Relaxed structures: P42/mnm SnO2(100) on Cmcm Sr2Ta2O7(010)

3 cells of SnO2(100) on 2 of Sr2Ta2O7(010), with [01-1] along [001]; the film is strained by +1.5% and −2.9% in the plane and +1.2% along its normal. The learned potential PET-MAD placed the film on the substrate, for up to three pairs of terminations. DFT then relaxed up to 6 Å on each side of the interface, with the rest of the substrate held and the rest of the film rigid, and the same atoms of each slab alone.

The interface (104 O, 24 Sn, 16 Sr and 16 Ta atoms), relaxed in r2SCAN+rVV10:
160
Lattice="0 5.6893 0 -7.9098 0 0 0 0 60.48" pbc="T T F"
O -5.931 2.858 7.15
O -1.976 2.858 7.15
O -5.932 5.657 7.163
O -1.977 5.657 7.163
Sr -3.955 4.257 7.656
Sr 0 4.257 7.656
Ta -5.931 1.418 8.269
Ta -1.976 1.418 8.269
O -3.955 1.422 8.632
O 0 1.422 8.632
O -5.933 0.03 9.999
O -1.978 0.03 9.999
O -5.935 2.824 9.991
O -1.98 2.824 9.991
Sr -7.904 1.424 11.236
Sr -3.95 1.424 11.236
Ta -5.928 4.268 11.223
Ta -1.973 4.268 11.223
O -3.955 4.267 11.432
O 0 4.267 11.432
O -5.932 0 12.713
O -1.977 0 12.713
O -5.932 2.845 12.713
O -1.977 2.845 12.713
O -3.955 1.422 13.995
O 0 1.422 13.995
Ta -5.932 1.422 14.21
Ta -1.977 1.422 14.21
Sr -3.955 4.267 14.168
Sr 0 4.267 14.168
O -5.932 2.893 15.418
O -1.977 2.893 15.418
O -5.932 5.641 15.418
O -1.977 5.641 15.418
O -3.955 4.267 16.778
O 0 4.267 16.778
Ta -5.932 4.267 17.064
Ta -1.977 4.267 17.064
O -5.932 2.907 18.336
O -1.977 2.907 18.336
O -5.932 5.627 18.336
O -1.977 5.627 18.336
Sr -3.955 1.422 18.502
Sr 0 1.422 18.502
Sr -5.932 4.267 20.518
Sr -1.977 4.267 20.518
O -3.955 0.062 20.684
O 0 0.062 20.684
O -3.955 2.783 20.684
O 0 2.783 20.684
Ta -3.955 1.422 21.955
Ta 0 1.422 21.955
O -5.932 1.422 22.241
O -1.977 1.422 22.241
O -3.955 0.048 23.601
O 0 0.048 23.601
O -3.955 2.796 23.601
O 0 2.796 23.601
Ta -3.955 4.267 24.809
Ta 0 4.267 24.809
Sr -5.932 1.422 24.851
Sr -1.977 1.422 24.851
O -5.932 4.267 25.025
O -1.977 4.267 25.025
O -3.955 0 26.306
O 0 0 26.306
O -3.955 2.845 26.306
O 0 2.845 26.306
O -5.931 1.327 27.609
O -1.973 1.516 27.611
Ta -3.955 1.427 27.803
Ta -0.002 1.404 27.808
Sr -1.986 4.239 27.779
Sr -5.938 4.277 27.774
O -4.082 2.891 29.007
O -0.1 5.593 28.976
O -3.831 5.657 29.022
O -7.768 2.81 29.089
O -1.969 3.974 30.425
O -5.932 4.538 30.379
Ta -7.905 4.271 30.733
Ta -3.951 4.29 30.721
Sr -5.95 1.299 31.382
Sr -1.985 1.66 31.737
O -0.2 0.055 31.781
O -4.127 2.847 31.818
O -3.826 0.018 31.889
O -7.67 2.946 32
O -6.39 0.661 33.899
O -1.429 2.261 34.161
O -3.999 4.145 34.248
Sn -4.817 0.099 35.033
Sn -7.484 2.003 34.95
Sn -2.237 3.861 35.095
O -2.869 0.085 35.845
O -0.239 3.855 35.783
O -5.562 1.904 35.918
O -0.276 0.936 36.542
O -5.575 4.735 36.589
O -2.911 2.857 36.685
Sn -7.438 4.896 37.429
Sn -2.156 1.094 37.454
Sn -4.824 2.978 37.464
O -6.683 3.186 38.343
O -1.387 5.056 38.318
O -4.022 1.264 38.35
O -6.666 0.336 38.948
O -1.385 2.216 38.963
O -4.034 4.115 38.964
Sn -4.81 0.136 39.847
Sn -7.447 2.033 39.847
Sn -2.174 3.929 39.847
O -5.609 1.825 40.77
O -0.336 3.721 40.77
O -2.973 5.618 40.77
O -0.335 0.878 41.33
O -2.972 2.774 41.33
O -5.609 4.671 41.33
Sn -2.174 1.084 42.252
Sn -4.81 2.98 42.252
Sn -7.447 4.877 42.252
O -4.012 1.29 43.174
O -6.648 3.187 43.174
O -1.375 5.083 43.174
O -6.649 0.341 43.735
O -1.376 2.238 43.735
O -4.012 4.134 43.735
Sn -4.81 0.136 44.657
Sn -7.447 2.033 44.657
Sn -2.174 3.929 44.657
O -5.609 1.825 45.579
O -0.336 3.721 45.579
O -2.973 5.618 45.579
O -0.335 0.878 46.14
O -2.972 2.774 46.14
O -5.609 4.671 46.14
Sn -2.174 1.084 47.062
Sn -4.81 2.98 47.062
Sn -7.447 4.877 47.062
O -4.021 1.283 47.963
O -6.658 3.18 47.963
O -1.385 5.076 47.963
O -6.659 0.331 48.563
O -1.386 2.228 48.563
O -4.022 4.124 48.563
Sn -4.805 0.14 49.46
Sn -7.441 2.037 49.46
Sn -2.168 3.933 49.46
O -5.565 1.875 50.33
O -0.292 3.772 50.33
O -2.929 5.668 50.33
O -0.254 0.986 51.04
O -2.891 2.883 51.04
O -5.527 4.779 51.04
Sn -2.203 1.034 51.893
Sn -4.84 2.93 51.893
Sn -7.476 4.827 51.893
O -3.873 1.486 52.91
O -6.51 3.383 52.91
O -1.236 5.279 52.91

The strained slab of P42/mnm SnO2(100) alone (48 O and 24 Sn atoms), relaxed in r2SCAN+rVV10:
72
Lattice="0 5.6893 0 -7.9098 0 0 0 0 32" pbc="T T F"
O -6.473 0.455 6.555
O -1.2 2.351 6.554
O -3.837 4.247 6.554
Sn -4.797 0.011 7.566
Sn -7.434 1.908 7.567
Sn -2.16 3.804 7.566
O -5.486 1.864 8.419
O -0.213 3.761 8.419
O -2.849 5.657 8.419
O -0.249 0.859 9.127
O -2.886 2.756 9.127
O -5.522 4.652 9.127
Sn -2.126 1.018 9.997
Sn -4.763 2.915 9.997
Sn -7.399 4.811 9.997
O -3.98 1.21 10.896
O -6.616 3.107 10.896
O -1.343 5.003 10.896
O -6.614 0.264 11.491
O -1.341 2.16 11.492
O -3.978 4.057 11.491
Sn -4.766 0.066 12.393
Sn -7.402 1.963 12.393
Sn -2.129 3.859 12.393
O -5.565 1.755 13.316
O -0.292 3.651 13.316
O -2.928 5.548 13.316
O -0.291 0.808 13.876
O -2.927 2.704 13.876
O -5.564 4.601 13.876
Sn -2.129 1.014 14.798
Sn -4.766 2.91 14.798
Sn -7.402 4.806 14.798
O -3.967 1.22 15.72
O -6.604 3.117 15.72
O -1.331 5.013 15.72
O -6.604 0.271 16.281
O -1.331 2.168 16.281
O -3.968 4.064 16.281
Sn -4.766 0.066 17.202
Sn -7.402 1.963 17.202
Sn -2.129 3.859 17.202
O -5.565 1.755 18.125
O -0.292 3.651 18.125
O -2.928 5.548 18.125
O -0.291 0.808 18.685
O -2.927 2.704 18.685
O -5.564 4.601 18.685
Sn -2.129 1.014 19.607
Sn -4.766 2.91 19.607
Sn -7.402 4.806 19.607
O -3.977 1.213 20.508
O -6.613 3.11 20.508
O -1.34 5.006 20.508
O -6.614 0.261 21.108
O -1.341 2.158 21.108
O -3.977 4.054 21.108
Sn -4.76 0.07 22.005
Sn -7.397 1.967 22.005
Sn -2.124 3.863 22.005
O -5.521 1.805 22.875
O -0.247 3.701 22.875
O -2.884 5.598 22.875
O -0.21 0.916 23.586
O -2.846 2.813 23.586
O -5.483 4.709 23.586
Sn -2.158 0.964 24.439
Sn -4.795 2.86 24.439
Sn -7.431 4.757 24.439
O -3.828 1.416 25.456
O -6.465 3.312 25.456
O -1.192 5.209 25.456
